Relaxed structures from a DFT study of RuH(PF2)(PF3) adsorbed on Ru(0001)

They can include metastable forms and reference structures, such as a clean host or a free molecule. Learned potentials proposed many of the starting structures, and made any amorphous part.

A slab (F5HP2Ru65), relaxed in rev-vdW-DF2 with the first 32 atoms held:
73
Lattice="10.8425 0 0 -5.4212 9.3898 0 0 0 25" pbc="T T F"
Ru 0 1.565 6
Ru 2.711 1.565 6
Ru 5.421 1.565 6
Ru 8.132 1.565 6
Ru -1.355 3.912 6
Ru 1.355 3.912 6
Ru 4.066 3.912 6
Ru 6.777 3.912 6
Ru -2.711 6.26 6
Ru 0 6.26 6
Ru 2.711 6.26 6
Ru 5.421 6.26 6
Ru -4.066 8.607 6
Ru -1.355 8.607 6
Ru 1.355 8.607 6
Ru 4.066 8.607 6
Ru 1.355 0.783 8.138
Ru 4.066 0.783 8.138
Ru 6.777 0.783 8.138
Ru 9.487 0.783 8.138
Ru 0 3.13 8.138
Ru 2.711 3.13 8.138
Ru 5.421 3.13 8.138
Ru 8.132 3.13 8.138
Ru -1.355 5.477 8.138
Ru 1.355 5.477 8.138
Ru 4.066 5.477 8.138
Ru 6.777 5.477 8.138
Ru -2.711 7.825 8.138
Ru 0 7.825 8.138
Ru 2.711 7.825 8.138
Ru 5.421 7.825 8.138
Ru 5.43 1.552 10.249
Ru -1.352 8.587 10.25
Ru 0.007 1.564 10.274
Ru 2.717 1.567 10.264
Ru 8.136 1.562 10.27
Ru -1.349 3.907 10.274
Ru 1.367 3.916 10.274
Ru 4.07 3.901 10.264
Ru 6.787 3.915 10.268
Ru -2.705 6.26 10.29
Ru 0.003 6.255 10.279
Ru 2.703 6.262 10.253
Ru 5.428 6.259 10.262
Ru -4.056 8.603 10.272
Ru 1.362 8.608 10.276
Ru 4.073 8.602 10.266
Ru 1.341 0.791 12.333
Ru 6.793 0.795 12.331
Ru 9.489 0.78 12.327
Ru 0.022 3.131 12.335
Ru 8.136 3.126 12.33
Ru -1.346 5.475 12.335
Ru 1.338 5.487 12.335
Ru 6.785 5.492 12.346
Ru -2.713 7.826 12.335
Ru 0.011 7.824 12.329
Ru 2.711 7.823 12.324
Ru 5.433 7.844 12.33
Ru 4.058 0.767 12.383
Ru 2.631 3.109 12.372
Ru 5.527 3.09 12.372
Ru 4.061 5.567 12.36
H 4.193 5.688 14.128
Ru 4.406 3.874 14.349
P 4.062 1.619 14.512
F 2.765 1.27 15.407
F 5.099 0.836 15.471
F 7.157 2.949 15.879
P 5.954 3.967 15.917
F 6.808 5.29 16.05
F 5.565 3.796 17.437

A slab (F5HP2Ru65), relaxed in rev-vdW-DF2 with the first 32 atoms held:
73
Lattice="10.8425 0 0 -5.4212 9.3898 0 0 0 25" pbc="T T F"
Ru 0 1.565 6
Ru 2.711 1.565 6
Ru 5.421 1.565 6
Ru 8.132 1.565 6
Ru -1.355 3.912 6
Ru 1.355 3.912 6
Ru 4.066 3.912 6
Ru 6.777 3.912 6
Ru -2.711 6.26 6
Ru 0 6.26 6
Ru 2.711 6.26 6
Ru 5.421 6.26 6
Ru -4.066 8.607 6
Ru -1.355 8.607 6
Ru 1.355 8.607 6
Ru 4.066 8.607 6
Ru 1.355 0.783 8.138
Ru 4.066 0.783 8.138
Ru 6.777 0.783 8.138
Ru 9.487 0.783 8.138
Ru 0 3.13 8.138
Ru 2.711 3.13 8.138
Ru 5.421 3.13 8.138
Ru 8.132 3.13 8.138
Ru -1.355 5.477 8.138
Ru 1.355 5.477 8.138
Ru 4.066 5.477 8.138
Ru 6.777 5.477 8.138
Ru -2.711 7.825 8.138
Ru 0 7.825 8.138
Ru 2.711 7.825 8.138
Ru 5.421 7.825 8.138
Ru 2.701 6.264 10.247
Ru 5.422 6.265 10.249
Ru 8.135 1.548 10.254
Ru 0.005 1.563 10.264
Ru 2.719 1.563 10.274
Ru 5.435 1.563 10.273
Ru -1.347 3.91 10.265
Ru 1.363 3.913 10.272
Ru 4.079 3.908 10.265
Ru 6.773 3.911 10.264
Ru -2.699 6.258 10.264
Ru 0.008 6.254 10.289
Ru -4.061 8.602 10.27
Ru -1.349 8.605 10.271
Ru 1.36 8.6 10.279
Ru 4.076 8.602 10.275
Ru 1.356 0.779 12.326
Ru 4.079 0.797 12.333
Ru 6.779 0.755 12.334
Ru 9.484 0.781 12.322
Ru 0.022 3.131 12.329
Ru 2.713 3.111 12.335
Ru -1.336 5.477 12.345
Ru 1.359 5.465 12.333
Ru -2.71 7.83 12.33
Ru 0.004 7.829 12.333
Ru 2.718 7.832 12.331
Ru 5.442 7.833 12.335
Ru 5.367 3.063 12.371
Ru 8.205 3.075 12.357
Ru 4.051 5.47 12.383
Ru 6.798 5.589 12.375
H 8.364 3.132 14.129
Ru 6.906 4.229 14.348
P 4.78 5.052 14.517
F 3.831 4.097 15.407
F 4.612 6.339 15.477
P -3.069 5.511 15.918
F -3.361 7.059 15.901
F -1.494 5.601 16.029
F 7.456 5.241 17.441

A slab (F5HP2Ru65), relaxed in rev-vdW-DF2 with the first 32 atoms held:
73
Lattice="10.8425 0 0 -5.4212 9.3898 0 0 0 25" pbc="T T F"
Ru 0 1.565 6
Ru 2.711 1.565 6
Ru 5.421 1.565 6
Ru 8.132 1.565 6
Ru -1.355 3.912 6
Ru 1.355 3.912 6
Ru 4.066 3.912 6
Ru 6.777 3.912 6
Ru -2.711 6.26 6
Ru 0 6.26 6
Ru 2.711 6.26 6
Ru 5.421 6.26 6
Ru -4.066 8.607 6
Ru -1.355 8.607 6
Ru 1.355 8.607 6
Ru 4.066 8.607 6
Ru 1.355 0.783 8.138
Ru 4.066 0.783 8.138
Ru 6.777 0.783 8.138
Ru 9.487 0.783 8.138
Ru 0 3.13 8.138
Ru 2.711 3.13 8.138
Ru 5.421 3.13 8.138
Ru 8.132 3.13 8.138
Ru -1.355 5.477 8.138
Ru 1.355 5.477 8.138
Ru 4.066 5.477 8.138
Ru 6.777 5.477 8.138
Ru -2.711 7.825 8.138
Ru 0 7.825 8.138
Ru 2.711 7.825 8.138
Ru 5.421 7.825 8.138
Ru 2.721 1.57 10.245
Ru 0 1.564 10.266
Ru 5.442 1.568 10.25
Ru 8.137 1.56 10.289
Ru -1.347 3.909 10.274
Ru 1.362 3.907 10.271
Ru 4.07 3.907 10.274
Ru 6.785 3.904 10.28
Ru 5.427 6.244 10.252
Ru -2.713 6.256 10.274
Ru 0.004 6.257 10.274
Ru 2.718 6.258 10.265
Ru -4.051 8.605 10.262
Ru -1.356 8.604 10.267
Ru 1.36 8.607 10.274
Ru 4.07 8.603 10.264
Ru 6.78 0.771 12.332
Ru 9.476 0.777 12.346
Ru 0.007 3.133 12.331
Ru 2.697 3.136 12.333
Ru 5.423 3.134 12.331
Ru 8.133 3.136 12.335
Ru 6.779 5.45 12.332
Ru -1.365 5.495 12.334
Ru 1.361 5.476 12.326
Ru 4.07 5.474 12.322
Ru 0 7.807 12.333
Ru 2.694 7.822 12.331
Ru 4.085 0.78 12.383
Ru 1.341 0.893 12.375
Ru -2.656 7.76 12.368
Ru 5.351 7.769 12.361
H 5.188 7.835 14.132
Ru -4.192 8.925 14.347
P 3.361 0.346 14.515
F -1.11 8.772 15.395
F 3.536 1.625 15.484
P 0.376 0.824 15.922
F 0.683 2.369 15.908
F 9.645 0.927 16.034
F 0.691 0.546 17.444

A slab (F5HP2Ru65), relaxed in rev-vdW-DF2 with the first 32 atoms held:
73
Lattice="10.8425 0 0 -5.4212 9.3898 0 0 0 25" pbc="T T F"
Ru 0 1.565 6
Ru 2.711 1.565 6
Ru 5.421 1.565 6
Ru 8.132 1.565 6
Ru -1.355 3.912 6
Ru 1.355 3.912 6
Ru 4.066 3.912 6
Ru 6.777 3.912 6
Ru -2.711 6.26 6
Ru 0 6.26 6
Ru 2.711 6.26 6
Ru 5.421 6.26 6
Ru -4.066 8.607 6
Ru -1.355 8.607 6
Ru 1.355 8.607 6
Ru 4.066 8.607 6
Ru 1.355 0.783 8.138
Ru 4.066 0.783 8.138
Ru 6.777 0.783 8.138
Ru 9.487 0.783 8.138
Ru 0 3.13 8.138
Ru 2.711 3.13 8.138
Ru 5.421 3.13 8.138
Ru 8.132 3.13 8.138
Ru -1.355 5.477 8.138
Ru 1.355 5.477 8.138
Ru 4.066 5.477 8.138
Ru 6.777 5.477 8.138
Ru -2.711 7.825 8.138
Ru 0 7.825 8.138
Ru 2.711 7.825 8.138
Ru 5.421 7.825 8.138
Ru -1.361 3.912 10.246
Ru -2.718 6.266 10.249
Ru 0.008 1.551 10.266
Ru 2.716 1.563 10.269
Ru 5.429 1.56 10.267
Ru 8.138 1.563 10.27
Ru 1.353 3.914 10.258
Ru 4.075 3.913 10.252
Ru 6.791 3.909 10.27
Ru 0.009 6.256 10.268
Ru 2.717 6.253 10.276
Ru 5.432 6.259 10.273
Ru -4.054 8.603 10.285
Ru -1.352 8.596 10.275
Ru 1.362 8.603 10.272
Ru 4.072 8.602 10.273
Ru 4.073 0.777 12.334
Ru 6.781 0.783 12.325
Ru 9.479 0.772 12.326
Ru 2.785 3.087 12.338
Ru 5.416 3.129 12.324
Ru 8.138 3.114 12.33
Ru 4.103 5.484 12.345
Ru 6.771 5.462 12.329
Ru -2.698 7.824 12.335
Ru 0.021 7.84 12.338
Ru 2.709 7.821 12.332
Ru 5.423 7.821 12.333
Ru 1.379 0.794 12.355
Ru -0.077 3.053 12.36
Ru -1.349 5.493 12.385
Ru 1.379 5.525 12.388
H 2.601 4.651 13.552
Ru 1.166 3.528 14.392
P -0.528 5.026 14.484
F -0.156 6.312 15.388
F -1.717 4.528 15.466
F 9.662 1.566 15.631
P 0.296 2.09 15.818
F 0.994 0.686 16.011
F 0.188 2.496 17.338

A slab (F5HP2Ru65), relaxed in rev-vdW-DF2 with the first 32 atoms held:
73
Lattice="10.8425 0 0 -5.4212 9.3898 0 0 0 25" pbc="T T F"
Ru 0 1.565 6
Ru 2.711 1.565 6
Ru 5.421 1.565 6
Ru 8.132 1.565 6
Ru -1.355 3.912 6
Ru 1.355 3.912 6
Ru 4.066 3.912 6
Ru 6.777 3.912 6
Ru -2.711 6.26 6
Ru 0 6.26 6
Ru 2.711 6.26 6
Ru 5.421 6.26 6
Ru -4.066 8.607 6
Ru -1.355 8.607 6
Ru 1.355 8.607 6
Ru 4.066 8.607 6
Ru 1.355 0.783 8.138
Ru 4.066 0.783 8.138
Ru 6.777 0.783 8.138
Ru 9.487 0.783 8.138
Ru 0 3.13 8.138
Ru 2.711 3.13 8.138
Ru 5.421 3.13 8.138
Ru 8.132 3.13 8.138
Ru -1.355 5.477 8.138
Ru 1.355 5.477 8.138
Ru 4.066 5.477 8.138
Ru 6.777 5.477 8.138
Ru -2.711 7.825 8.138
Ru 0 7.825 8.138
Ru 2.711 7.825 8.138
Ru 5.421 7.825 8.138
Ru -1.345 3.892 10.241
Ru -0.011 6.265 10.249
Ru 0.012 1.555 10.281
Ru 2.714 1.565 10.276
Ru 5.428 1.563 10.269
Ru 8.135 1.565 10.261
Ru 1.36 3.918 10.271
Ru 4.067 3.913 10.267
Ru 6.785 3.91 10.267
Ru -2.709 6.255 10.273
Ru 2.71 6.256 10.267
Ru 5.429 6.257 10.28
Ru -4.065 8.609 10.265
Ru -1.354 8.603 10.278
Ru 1.374 8.601 10.25
Ru 4.078 8.604 10.278
Ru 1.366 0.783 12.333
Ru 4.076 0.807 12.336
Ru 6.777 0.769 12.325
Ru 9.481 0.788 12.326
Ru 0.004 3.094 12.328
Ru 2.72 3.122 12.335
Ru 5.425 3.134 12.327
Ru 8.144 3.14 12.325
Ru 4.075 5.478 12.333
Ru 6.76 5.46 12.335
Ru 2.744 7.841 12.332
Ru 5.422 7.821 12.332
Ru 0.034 7.978 12.333
Ru -1.457 5.382 12.354
Ru 1.383 5.475 12.445
Ru -2.67 7.832 12.399
H -1.972 7.761 14.083
Ru -0.665 6.48 14.329
P 1.251 5.374 14.68
F 1.283 3.971 15.447
F 2.335 6.084 15.615
F 7.329 5.629 15.742
P -1.941 5.533 15.877
F -1.839 3.971 16.068
F -1.833 5.952 17.397
